Relaxed structures from a DFT study of these cases:
- MoCl5 adsorbed on a full inhibitor layer of butanethiol (bound by BuSH + OH* → C4H9S* + H2O; 3.1 per nm²) on amorphous Ta2O5 with 4.7 OH per nm²
- the reaction [C4H9S]* + MoCl5 → Cl* + [C4H9S]MoCl4 at a full inhibitor layer of butanethiol (bound by BuSH + OH* → C4H9S* + H2O; 3.1 per nm²) on amorphous Ta2O5 with 4.7 OH per nm²
- the reaction MoCl5 → MoCl4* + Cl* at a full inhibitor layer of butanethiol (bound by BuSH + OH* → C4H9S* + H2O; 3.1 per nm²) on amorphous Ta2O5 with 4.7 OH per nm²
- the reaction O-H* + MoCl5 → O-MoCl4* + HCl at a full inhibitor layer of butanethiol (bound by BuSH + OH* → C4H9S* + H2O; 3.1 per nm²) on amorphous Ta2O5 with 4.7 OH per nm²
- MoCl5 adsorbed on a full inhibitor layer of butanethiol (bound by BuSH + OH* → C4H9S* + H2O; 3.1 per nm²), less one molecule per cell, on amorphous Ta2O5 with 4.7 OH per nm²
- the reaction [C4H9S]* + MoCl5 → Cl* + [C4H9S]MoCl4 at a full inhibitor layer of butanethiol (bound by BuSH + OH* → C4H9S* + H2O; 3.1 per nm²), less one molecule per cell, on amorphous Ta2O5 with 4.7 OH per nm²
- the reaction MoCl5 → MoCl4* + Cl* at a full inhibitor layer of butanethiol (bound by BuSH + OH* → C4H9S* + H2O; 3.1 per nm²), less one molecule per cell, on amorphous Ta2O5 with 4.7 OH per nm²
- the reaction O-H* + MoCl5 → O-MoCl4* + HCl at a full inhibitor layer of butanethiol (bound by BuSH + OH* → C4H9S* + H2O; 3.1 per nm²), less one molecule per cell, on amorphous Ta2O5 with 4.7 OH per nm²

They can include metastable forms and reference structures, such as a clean host or a free molecule. Learned potentials proposed many of the starting structures, and made any amorphous part.

A slab (C12H36O63S3Ta24), relaxed in r2SCAN+rVV10 with the first 49 atoms held:
138
Lattice="11.1278 0 0 -0.443 11.4116 0 0 0 30" pbc="T T F"
H 3.724 9.519 6
H 2.882 7.387 6.176
O 2.842 9.295 6.318
O 2.924 6.495 6.567
H 0.595 9.244 6.573
H 1.854 0.684 7.546
O 0.745 9.534 7.479
H 6.773 5.905 7.679
O 9.882 7.999 7.74
O 7.698 6.181 7.752
O 4.599 10.291 7.785
O 2.536 0.328 8.125
O 4.84 5.154 8.054
Ta 2.679 9.712 8.248
Ta 3.183 6.081 8.387
O 7.596 0.341 8.471
O 9.711 10.951 8.577
H 5.228 4.593 8.747
O 1.61 5.16 8.701
O 10.525 2.332 8.774
O 10.202 5.142 8.752
Ta 9.133 6.652 8.841
O 3.209 7.957 8.753
Ta 5.841 0.005 9.033
O 1.934 2.64 8.963
Ta 10.502 9.309 9.037
O 4.866 1.625 9.154
Ta 9.224 1.087 9.33
Ta 0.371 3.85 9.551
O 7.918 2.576 9.663
O 1.227 9.525 9.707
Ta 3.028 1.444 9.814
O 8.508 8.423 9.819
O 3.427 10.754 9.916
O -0.254 7.551 10.129
O 3.652 5.793 10.381
O 8.093 5.995 10.474
O 5.946 4.169 10.618
O 5.814 10.594 10.649
Ta 7.89 4.029 10.814
O 9.86 3.814 10.904
O 9.649 0.663 11.041
O 5.704 8.032 10.97
O 10.435 9.963 11.014
O 1.763 1.004 11.234
O 3.557 2.826 11.165
O 1.224 3.877 11.188
Ta 7.494 7.897 11.373
O 2.809 8.551 11.393
Ta 4.319 4.611 11.554
Ta 0.806 8.423 11.565
Ta 4.367 9.517 11.559
Ta -0.22 11.397 12.23
O 1.299 6.809 12.507
O 7.666 9.399 12.489
O 3.78 11.157 12.533
O -0.044 2.023 12.578
O 7.992 3.514 12.584
Ta 1.95 2.717 12.714
O 10.227 8.068 12.729
O 1.011 9.983 12.713
O 5.366 5.542 12.866
Ta 10.018 3.59 12.985
O 2.918 4.606 12.958
O 9.924 5.423 13.024
O 7.699 6.831 13.02
O 4.855 8.933 13.283
O 3.59 2.266 13.647
O 9.705 11.009 13.667
O 1.639 0.867 13.776
O 0.768 3.94 13.81
Ta 3.493 0.376 14.089
Ta 1.727 5.804 14.105
Ta 9.63 7.038 14.116
O 7.363 0.246 14.168
Ta 8.126 10.194 14.188
Ta 6.496 5.898 14.313
O 3.033 7.145 14.544
O 9.382 3.143 14.763
O 0.126 6.597 14.948
O 8.691 8.516 14.998
O 3.01 10.031 15.003
Ta 4.164 8.544 15.051
O 6.304 4.205 15.181
O 8.323 5.676 15.191
O 5.631 7.112 15.324
O 4.92 0.789 15.38
O 6.061 9.664 15.443
H 0.592 2.358 15.732
Ta 8.02 3.774 15.886
Ta 6.642 0.418 15.994
S 2.458 4.843 16.235
H 6.404 9.167 16.198
O 8.192 10.966 16.15
H 0.777 11.336 16.256
O 7.368 2.103 16.494
H 0.101 4.618 16.622
H 2.831 1.918 16.658
C 0.793 2.578 16.782
H 8.492 10.432 16.891
C 0.971 4.074 16.988
C 1.589 0.227 17.241
C 1.943 1.71 17.27
H 11.006 2.292 17.325
H 4.887 5.663 17.533
S 3.976 8.579 17.518
H 1.999 11.006 17.493
H 6.251 7.737 17.678
O 5.785 11.135 17.704
H 5.145 10.398 17.848
H 0.791 0.011 17.957
S 8.608 4.583 18.021
H 1.056 4.296 18.056
H 2.223 1.999 18.289
C 5.35 7.623 18.288
C 5.059 6.149 18.499
H 9.026 2.328 18.785
H 3.651 3.822 18.753
H 5.969 5.701 18.919
H 2.967 6.239 18.951
H 7.372 2.84 19.148
C 8.419 3.147 19.171
H 5.532 8.119 19.245
C 3.882 5.862 19.418
C 3.747 4.371 19.693
H 4.627 3.984 20.214
H 2.873 4.148 20.308
H 4.008 6.411 20.36
C 8.852 3.541 20.572
H 9.892 3.886 20.553
H 7.979 5.506 20.617
H 8.838 2.63 21.182
H 6.931 4.24 21.223
C 7.967 4.595 21.224
C 8.404 4.919 22.646
H 9.425 5.307 22.662
H 7.756 5.668 23.102
H 8.379 4.028 23.277

A slab (C12Cl4H35MoO63S3Ta24, net moment 3 μB), relaxed in r2SCAN+rVV10 with the first 49 atoms held:
142
Lattice="11.1278 0 0 -0.443 11.4116 0 0 0 30" pbc="T T F"
H 3.724 9.519 6
H 2.882 7.387 6.176
O 2.842 9.295 6.318
O 2.924 6.495 6.567
H 0.595 9.244 6.573
H 1.854 0.684 7.546
O 0.745 9.534 7.479
H 6.773 5.905 7.679
O 9.882 7.999 7.74
O 7.698 6.181 7.752
O 4.599 10.291 7.785
O 2.536 0.328 8.125
O 4.84 5.154 8.054
Ta 2.679 9.712 8.248
Ta 3.183 6.081 8.387
O 7.596 0.341 8.471
O 9.711 10.951 8.577
H 5.228 4.593 8.747
O 1.61 5.16 8.701
O 10.525 2.332 8.774
O 10.202 5.142 8.752
Ta 9.133 6.652 8.841
O 3.209 7.957 8.753
Ta 5.841 0.005 9.033
O 1.934 2.64 8.963
Ta 10.502 9.309 9.037
O 4.866 1.625 9.154
Ta 9.224 1.087 9.33
Ta 0.371 3.85 9.551
O 7.918 2.576 9.663
O 1.227 9.525 9.707
Ta 3.028 1.444 9.814
O 8.508 8.423 9.819
O 3.427 10.754 9.916
O -0.254 7.551 10.129
O 3.652 5.793 10.381
O 8.093 5.995 10.474
O 5.946 4.169 10.618
O 5.814 10.594 10.649
Ta 7.89 4.029 10.814
O 9.86 3.814 10.904
O 9.649 0.663 11.041
O 5.704 8.032 10.97
O 10.435 9.963 11.014
O 1.763 1.004 11.234
O 3.557 2.826 11.165
O 1.224 3.877 11.188
Ta 7.494 7.897 11.373
O 2.809 8.551 11.393
Ta 0.796 8.47 11.533
Ta 4.339 4.615 11.553
Ta 4.371 9.517 11.574
Ta 0.203 0.018 12.233
O 1.264 6.727 12.316
O -0.053 2.041 12.527
O 7.716 9.381 12.484
O 8.001 3.539 12.593
O 3.752 11.101 12.557
Ta 1.954 2.693 12.715
O 1.018 10.018 12.696
O 10.293 8.07 12.759
O 5.392 5.538 12.851
Ta 10.037 3.585 13.001
O 2.951 4.558 12.989
O 10.018 5.426 12.966
O 7.731 6.807 12.981
O 4.865 8.923 13.337
O 3.542 2.168 13.631
O 9.697 11.092 13.706
O 1.537 0.861 13.775
O 0.813 3.91 13.86
Ta 1.706 5.863 13.884
Ta 3.358 0.257 14.102
Ta 9.653 6.977 14.102
Ta 8.191 10.145 14.207
O 6.688 11.303 14.17
Ta 6.528 5.896 14.32
O 3.021 7.105 14.29
O 9.404 3.075 14.727
O 0.185 6.595 14.917
O 8.66 8.436 14.93
O 2.833 9.896 14.947
O 8.347 5.595 15.109
Ta 4.151 8.529 15.054
O 6.237 4.223 15.182
O 5.642 7.132 15.293
O 4.687 0.707 15.435
Ta 7.927 3.578 15.814
Ta 6.387 0.092 15.982
O 5.312 9.695 16.035
H 0.562 2.232 16.117
H 2.302 2.46 16.072
O 7.274 1.903 16.189
O 7.909 10.623 16.166
S 2.629 5.182 16.351
H 1.652 0.024 16.477
C 1.467 2.187 16.733
H 0.301 4.724 16.698
H 7.971 9.966 16.906
S 3.124 7.109 17.215
C 1.674 0.779 17.271
C 1.179 4.64 17.341
H 5.091 5.814 17.545
H 2.626 0.681 17.797
C 1.372 3.221 17.847
S 8.536 4.327 17.939
O 6.325 0.14 17.961
H 0.881 0.506 17.972
H 1.08 5.363 18.151
C 4.556 6.517 18.187
H 5.194 7.39 18.333
H 6.379 0.973 18.453
H 0.511 2.99 18.483
H 2.259 3.168 18.487
Cl 7.402 8.791 18.525
Cl 3.555 9.611 18.711
H 8.707 2.078 18.842
H 7.089 2.782 19.083
C 8.16 2.971 19.148
H 3.35 5.144 19.327
H 5.703 4.445 19.549
C 4.128 5.897 19.501
Mo 5.652 10.085 19.592
H 10.42 4.322 20.101
H 3.698 6.672 20.142
C 5.313 5.238 20.198
H 6.111 5.978 20.314
H 10.529 2.631 20.575
C 8.527 3.409 20.555
Cl 5.708 0.692 20.772
C 10.02 3.576 20.798
H 8.004 4.34 20.791
H 8.124 2.644 21.229
Cl 5.606 8.673 21.433
H 4.13 3.924 21.455
C 4.928 4.664 21.554
H 5.774 4.169 22.033
C 10.322 4.001 22.228
H 4.58 5.457 22.219
H 0.266 4.113 22.392
H 9.846 4.956 22.458
H 9.95 3.263 22.941

A slab (C12H36O63S3Ta24), relaxed in r2SCAN+rVV10 with the first 49 atoms held:
138
Lattice="11.1278 0 0 -0.443 11.4116 0 0 0 30" pbc="T T F"
H 3.724 9.519 6
H 2.882 7.387 6.176
O 2.842 9.295 6.318
O 2.924 6.495 6.567
H 0.595 9.244 6.573
H 1.854 0.684 7.546
O 0.745 9.534 7.479
H 6.773 5.905 7.679
O 9.882 7.999 7.74
O 7.698 6.181 7.752
O 4.599 10.291 7.785
O 2.536 0.328 8.125
O 4.84 5.154 8.054
Ta 2.679 9.712 8.248
Ta 3.183 6.081 8.387
O 7.596 0.341 8.471
O 9.711 10.951 8.577
H 5.228 4.593 8.747
O 1.61 5.16 8.701
O 10.525 2.332 8.774
O 10.202 5.142 8.752
Ta 9.133 6.652 8.841
O 3.209 7.957 8.753
Ta 5.841 0.005 9.033
O 1.934 2.64 8.963
Ta 10.502 9.309 9.037
O 4.866 1.625 9.154
Ta 9.224 1.087 9.33
Ta 0.371 3.85 9.551
O 7.918 2.576 9.663
O 1.227 9.525 9.707
Ta 3.028 1.444 9.814
O 8.508 8.423 9.819
O 3.427 10.754 9.916
O -0.254 7.551 10.129
O 3.652 5.793 10.381
O 8.093 5.995 10.474
O 5.946 4.169 10.618
O 5.814 10.594 10.649
Ta 7.89 4.029 10.814
O 9.86 3.814 10.904
O 9.649 0.663 11.041
O 5.704 8.032 10.97
O 10.435 9.963 11.014
O 1.763 1.004 11.234
O 3.557 2.826 11.165
O 1.224 3.877 11.188
Ta 7.494 7.897 11.373
O 2.809 8.551 11.393
Ta 4.32 4.615 11.555
Ta 0.807 8.419 11.56
Ta 4.373 9.514 11.609
Ta -0.197 11.407 12.203
O 1.268 6.79 12.473
O 7.705 9.404 12.469
O 3.751 11.172 12.54
O -0.049 2.028 12.554
O 7.993 3.496 12.581
Ta 1.949 2.721 12.709
O 10.218 8.086 12.732
O 1.011 9.988 12.71
O 2.91 4.599 12.944
O 5.352 5.562 12.867
Ta 10.018 3.58 12.977
O 9.924 5.422 13.002
O 7.69 6.83 13.01
O 4.835 8.985 13.359
O 3.575 2.271 13.656
O 9.748 11.081 13.69
O 1.617 0.881 13.77
O 0.762 3.929 13.807
Ta 3.46 0.38 14.099
Ta 1.71 5.796 14.082
Ta 9.632 7.013 14.096
O 7.25 0.019 14.175
Ta 8.23 10.169 14.159
Ta 6.466 5.954 14.318
O 3.02 7.1 14.486
O 9.38 3.154 14.754
O 0.115 6.608 14.941
O 8.666 8.496 14.973
O 2.904 10.048 15.038
Ta 4.04 8.549 15.14
O 6.257 4.257 15.19
O 8.306 5.68 15.174
O 5.617 7.205 15.287
O 4.869 0.809 15.403
Ta 7.979 3.779 15.845
O 5.613 9.756 15.949
Ta 6.581 0.358 15.976
H 0.594 3.247 15.979
O 8.121 10.849 16.122
S 2.406 4.834 16.22
O 7.349 2.075 16.359
H 1.948 1.17 16.487
H 3.325 2.228 16.811
C 1.049 3.766 16.823
H 8.339 10.255 16.846
H 5.641 9.456 16.87
H 4.635 5.996 17.191
C 2.483 1.714 17.283
H 0.296 4.43 17.254
S 3.559 8.135 17.49
C 1.536 2.76 17.854
H 3.19 11.379 17.899
O 6.002 11.365 17.876
S 8.521 4.535 18.015
C 4.589 6.706 18.014
H 5.601 7.07 18.212
C 2.984 0.731 18.33
H 0.654 2.263 18.279
H 6.701 0.595 18.543
H 2.028 3.284 18.682
H 4.72 4.072 18.692
H 2.152 0.219 18.821
H 8.732 2.235 18.752
H 2.968 5.766 19.048
H 3.553 1.252 19.105
H 7.131 2.92 19.122
C 8.206 3.108 19.144
C 4.015 6.019 19.24
C 4.8 4.748 19.553
H 5.864 4.997 19.65
H 10.561 4.306 19.973
H 4.032 6.698 20.099
H 10.646 2.609 20.398
C 8.676 3.445 20.551
C 10.189 3.562 20.685
H 3.26 3.776 20.732
C 4.315 4.048 20.815
H 8.196 4.373 20.88
H 4.876 3.131 21.01
H 8.312 2.655 21.219
H 4.421 4.696 21.688
C 10.62 3.937 22.096
H 0.578 4.005 22.175
H 10.204 4.904 22.386
H 10.277 3.197 22.823

A slab (C12H36O63S3Ta24), relaxed in r2SCAN+rVV10 with the first 49 atoms held:
138
Lattice="11.1278 0 0 -0.443 11.4116 0 0 0 30" pbc="T T F"
H 3.724 9.519 6
H 2.882 7.387 6.176
O 2.842 9.295 6.318
O 2.924 6.495 6.567
H 0.595 9.244 6.573
H 1.854 0.684 7.546
O 0.745 9.534 7.479
H 6.773 5.905 7.679
O 9.882 7.999 7.74
O 7.698 6.181 7.752
O 4.599 10.291 7.785
O 2.536 0.328 8.125
O 4.84 5.154 8.054
Ta 2.679 9.712 8.248
Ta 3.183 6.081 8.387
O 7.596 0.341 8.471
O 9.711 10.951 8.577
H 5.228 4.593 8.747
O 1.61 5.16 8.701
O 10.525 2.332 8.774
O 10.202 5.142 8.752
Ta 9.133 6.652 8.841
O 3.209 7.957 8.753
Ta 5.841 0.005 9.033
O 1.934 2.64 8.963
Ta 10.502 9.309 9.037
O 4.866 1.625 9.154
Ta 9.224 1.087 9.33
Ta 0.371 3.85 9.551
O 7.918 2.576 9.663
O 1.227 9.525 9.707
Ta 3.028 1.444 9.814
O 8.508 8.423 9.819
O 3.427 10.754 9.916
O -0.254 7.551 10.129
O 3.652 5.793 10.381
O 8.093 5.995 10.474
O 5.946 4.169 10.618
O 5.814 10.594 10.649
Ta 7.89 4.029 10.814
O 9.86 3.814 10.904
O 9.649 0.663 11.041
O 5.704 8.032 10.97
O 10.435 9.963 11.014
O 1.763 1.004 11.234
O 3.557 2.826 11.165
O 1.224 3.877 11.188
Ta 7.494 7.897 11.373
O 2.809 8.551 11.393
Ta 4.317 4.605 11.553
Ta 0.807 8.423 11.562
Ta 4.364 9.522 11.556
Ta -0.214 11.397 12.229
O 1.31 6.792 12.477
O 7.667 9.402 12.484
O 3.79 11.185 12.513
O -0.033 2.029 12.585
O 8.005 3.512 12.584
Ta 1.953 2.729 12.717
O 10.235 8.064 12.727
O 1.014 9.984 12.711
O 2.896 4.627 12.924
O 5.376 5.48 12.898
Ta 10.024 3.595 12.978
O 9.945 5.422 13.025
O 7.685 6.826 13.027
O 4.825 8.961 13.285
O 3.603 2.317 13.647
O 9.715 11.011 13.666
O 1.669 0.884 13.777
O 0.799 3.93 13.875
Ta 3.53 0.418 14.075
Ta 1.715 5.815 14.081
Ta 9.624 7.044 14.122
O 7.391 0.276 14.153
Ta 8.124 10.203 14.178
Ta 6.472 5.904 14.348
O 2.869 7.324 14.541
O 9.37 3.128 14.738
O 0.117 6.587 14.947
O 8.697 8.528 14.998
Ta 4.115 8.591 15.054
O 3.027 10.137 15.056
O 8.326 5.701 15.199
O 6.321 4.272 15.325
O 5.579 7.167 15.276
O 4.961 0.859 15.357
O 6.073 9.707 15.42
Ta 8.092 3.799 15.916
Ta 6.67 0.444 15.981
H 3.844 2.98 16.095
S 2.886 5.151 16.126
O 8.213 10.983 16.137
H 6.388 9.188 16.173
H 2.082 2.857 16.255
H -0.327 11.1 16.297
O 7.394 2.125 16.486
C 2.97 3.394 16.601
H 10.059 1.815 16.699
H 1.579 0.504 16.804
H 8.492 10.435 16.875
C 0.289 11.331 17.169
H 0.266 2.691 17.421
H 4.96 6.417 17.522
S 3.968 8.604 17.518
C 10.555 2.028 17.649
H 0.687 10.398 17.572
O 5.817 11.154 17.69
H 5.223 10.386 17.862
S 9.03 4.395 17.988
H 4.484 1.625 18.06
C 3.146 3.306 18.113
C 11.071 0.705 18.212
C 5.051 7.279 18.183
H 6.089 7.629 18.16
H 2.819 1.183 18.341
H 3.907 4.036 18.411
H 10.222 0.108 18.566
C 3.579 1.926 18.594
C 9.596 2.736 18.594
H 2.221 3.616 18.613
H 8.703 2.137 18.782
H 0.565 0.893 19.094
H 5.655 5.003 19.517
H 10.074 2.956 19.55
H 3.622 6.512 19.574
C 4.644 6.904 19.596
C 3.845 1.894 20.093
C 5.588 5.863 20.193
H 6.6 6.278 20.25
H 4.625 7.794 20.234
H 4.136 0.896 20.423
H 4.65 2.583 20.36
H 2.957 2.191 20.659
H 4.14 4.958 21.526
C 5.137 5.402 21.572
H 5.816 4.656 21.989
H 5.093 6.242 22.269

A slab (C12Cl5H36MoO63S3Ta24, net moment 1 μB), relaxed in r2SCAN+rVV10 with the first 49 atoms held:
144
Lattice="11.1278 0 0 -0.443 11.4116 0 0 0 30" pbc="T T F"
H 3.724 9.519 6
H 2.882 7.387 6.176
O 2.842 9.295 6.318
O 2.924 6.495 6.567
H 0.595 9.244 6.573
H 1.854 0.684 7.546
O 0.745 9.534 7.479
H 6.773 5.905 7.679
O 9.882 7.999 7.74
O 7.698 6.181 7.752
O 4.599 10.291 7.785
O 2.536 0.328 8.125
O 4.84 5.154 8.054
Ta 2.679 9.712 8.248
Ta 3.183 6.081 8.387
O 7.596 0.341 8.471
O 9.711 10.951 8.577
H 5.228 4.593 8.747
O 1.61 5.16 8.701
O 10.525 2.332 8.774
O 10.202 5.142 8.752
Ta 9.133 6.652 8.841
O 3.209 7.957 8.753
Ta 5.841 0.005 9.033
O 1.934 2.64 8.963
Ta 10.502 9.309 9.037
O 4.866 1.625 9.154
Ta 9.224 1.087 9.33
Ta 0.371 3.85 9.551
O 7.918 2.576 9.663
O 1.227 9.525 9.707
Ta 3.028 1.444 9.814
O 8.508 8.423 9.819
O 3.427 10.754 9.916
O -0.254 7.551 10.129
O 3.652 5.793 10.381
O 8.093 5.995 10.474
O 5.946 4.169 10.618
O 5.814 10.594 10.649
Ta 7.89 4.029 10.814
O 9.86 3.814 10.904
O 9.649 0.663 11.041
O 5.704 8.032 10.97
O 10.435 9.963 11.014
O 1.763 1.004 11.234
O 3.557 2.826 11.165
O 1.224 3.877 11.188
Ta 7.494 7.897 11.373
O 2.809 8.551 11.393
Ta 4.325 4.606 11.547
Ta 0.806 8.445 11.551
Ta 4.369 9.522 11.554
Ta 0.229 0.001 12.227
O 1.307 6.773 12.455
O 7.678 9.409 12.462
O 3.803 11.185 12.509
O -0.051 2.037 12.612
O 7.983 3.49 12.574
Ta 1.936 2.739 12.721
O 10.259 8.047 12.742
O 1.012 9.99 12.705
O 2.91 4.627 12.946
O 5.373 5.525 12.869
O 7.694 6.831 13.025
Ta 9.965 3.57 13.054
O 9.924 5.406 13.054
O 4.839 8.95 13.28
O 3.6 2.319 13.636
O 9.722 11.02 13.667
O 1.673 0.882 13.776
O 0.802 3.937 13.885
Ta 1.709 5.834 14.031
O 7.38 0.258 14.139
Ta 3.543 0.425 14.069
Ta 9.632 7.031 14.136
Ta 8.13 10.206 14.16
Ta 6.49 5.902 14.323
O 2.892 7.288 14.528
O 9.286 3.198 14.784
O 0.147 6.587 14.953
O 8.681 8.524 14.955
O 3.037 10.116 15.011
O 6.378 4.162 15.126
Ta 4.135 8.579 15.051
O 8.303 5.727 15.226
O 5.568 7.114 15.3
O 4.971 0.857 15.355
O 6.05 9.684 15.429
Ta 6.688 0.442 15.978
H 2.323 2.794 16.044
H 4.072 3.051 16.125
Ta 8.006 3.872 16.067
O 8.195 10.932 16.126
S 2.958 5.12 16.163
H 6.392 9.188 16.185
H -0.319 10.421 16.181
H 10.263 1.413 16.425
O 7.484 2.089 16.474
C 3.112 3.359 16.547
H 0.781 1.88 16.798
H 1.258 10.891 16.789
H 8.484 10.38 16.861
C 0.255 10.588 17.096
C 10.966 1.559 17.248
S 10.314 4.288 17.415
S 3.893 8.69 17.501
H 0.357 9.635 17.619
Cl 9.312 7.355 17.653
O 5.82 11.164 17.684
H 6.025 7.572 17.815
H 5.175 10.435 17.846
H 2.858 0.992 17.873
C 0.056 0.236 17.983
H 4.51 1.518 18.097
C 3.094 3.128 18.051
Cl 7.112 4.616 18.121
C 10.47 2.631 18.206
H 4.672 6.531 18.217
C 5.063 7.545 18.333
C 3.484 1.704 18.423
H 2.098 3.365 18.442
H 9.783 11.291 18.384
H 3.787 3.829 18.53
H 9.493 2.382 18.63
Cl 1.558 6.325 18.699
H 0.692 0.405 18.859
H 0.037 2.757 19.036
Mo 10.542 6.088 19.072
C 5.228 7.933 19.794
C 3.375 1.439 19.918
H 5.569 8.973 19.857
H 7.18 7.056 19.99
H 3.649 0.411 20.159
H 2.357 1.608 20.279
H 4.255 7.898 20.295
H 4.038 2.103 20.479
H 5.874 5.995 20.477
C 6.222 7.033 20.521
Cl 9.883 4.597 20.639
Cl 10.281 7.764 20.655
C 6.433 7.451 21.969
H 6.811 8.475 22.027
H 7.157 6.803 22.465
H 5.498 7.407 22.532

A slab (C8ClH27O63S2Ta24), relaxed in r2SCAN+rVV10 with the first 49 atoms held:
125
Lattice="11.1278 0 0 -0.443 11.4116 0 0 0 30" pbc="T T F"
H 3.724 9.519 6
H 2.882 7.387 6.176
O 2.842 9.295 6.318
O 2.924 6.495 6.567
H 0.595 9.244 6.573
H 1.854 0.684 7.546
O 0.745 9.534 7.479
H 6.773 5.905 7.679
O 9.882 7.999 7.74
O 7.698 6.181 7.752
O 4.599 10.291 7.785
O 2.536 0.328 8.125
O 4.84 5.154 8.054
Ta 2.679 9.712 8.248
Ta 3.183 6.081 8.387
O 7.596 0.341 8.471
O 9.711 10.951 8.577
H 5.228 4.593 8.747
O 1.61 5.16 8.701
O 10.525 2.332 8.774
O 10.202 5.142 8.752
Ta 9.133 6.652 8.841
O 3.209 7.957 8.753
Ta 5.841 0.005 9.033
O 1.934 2.64 8.963
Ta 10.502 9.309 9.037
O 4.866 1.625 9.154
Ta 9.224 1.087 9.33
Ta 0.371 3.85 9.551
O 7.918 2.576 9.663
O 1.227 9.525 9.707
Ta 3.028 1.444 9.814
O 8.508 8.423 9.819
O 3.427 10.754 9.916
O -0.254 7.551 10.129
O 3.652 5.793 10.381
O 8.093 5.995 10.474
O 5.946 4.169 10.618
O 5.814 10.594 10.649
Ta 7.89 4.029 10.814
O 9.86 3.814 10.904
O 9.649 0.663 11.041
O 5.704 8.032 10.97
O 10.435 9.963 11.014
O 1.763 1.004 11.234
O 3.557 2.826 11.165
O 1.224 3.877 11.188
Ta 7.494 7.897 11.373
O 2.809 8.551 11.393
Ta 4.313 4.605 11.555
Ta 0.804 8.421 11.565
Ta 4.366 9.515 11.563
Ta -0.217 11.395 12.232
O 1.305 6.814 12.509
O 7.655 9.396 12.493
O 3.787 11.165 12.532
O -0.038 2.027 12.588
O 8.005 3.519 12.589
Ta 1.954 2.72 12.716
O 10.214 8.068 12.708
O 1.008 9.981 12.718
O 2.906 4.617 12.941
O 5.384 5.474 12.891
Ta 10.021 3.598 12.976
O 9.95 5.424 13.021
O 7.699 6.818 13.012
O 4.831 8.927 13.286
O 3.597 2.288 13.648
O 9.701 11.013 13.661
O 1.657 0.873 13.785
O 0.781 3.938 13.832
Ta 3.516 0.393 14.091
Ta 1.717 5.808 14.111
Ta 9.628 7.052 14.115
O 7.365 0.257 14.172
Ta 8.12 10.2 14.188
Ta 6.519 5.879 14.315
O 3.01 7.148 14.584
O 9.379 3.167 14.779
O 0.121 6.634 14.939
O 8.693 8.524 14.994
O 3.041 10.066 15.037
Ta 4.155 8.547 15.069
O 8.352 5.686 15.183
O 6.371 4.21 15.267
O 5.65 7.127 15.271
O 4.941 0.826 15.372
O 6.055 9.681 15.445
H 0.846 3.169 15.936
Ta 6.657 0.433 16.003
Ta 8.09 3.798 15.954
O 8.197 10.969 16.146
H 6.378 9.173 16.202
S 2.489 4.918 16.254
O 7.405 2.113 16.489
H 0.999 0.785 16.599
H 3.1 2.131 16.574
C 1.458 3.499 16.776
H 8.507 10.449 16.892
C 2.302 2.348 17.294
H 4.789 6.213 17.284
C 1.467 1.094 17.543
S 3.991 8.475 17.519
H 2.708 11.146 17.464
H 0.785 3.864 17.556
O 5.78 11.148 17.701
H 5.265 10.346 17.928
Cl 8.803 4.479 18.026
C 4.811 6.934 18.099
C 1.857 11.367 18.112
H 0.642 1.335 18.224
H 2.814 2.645 18.216
H 1.281 10.446 18.215
H 5.854 7.168 18.332
H 4.701 4.35 18.821
H 3.042 6.203 19.044
H 2.701 0.215 19.095
C 4.095 6.35 19.302
C 4.714 5.011 19.696
H 5.768 5.156 19.959
H 4.128 7.048 20.145
H 2.932 4.165 20.59
C 3.977 4.349 20.851
H 4.429 3.392 21.118
H 3.988 4.984 21.74
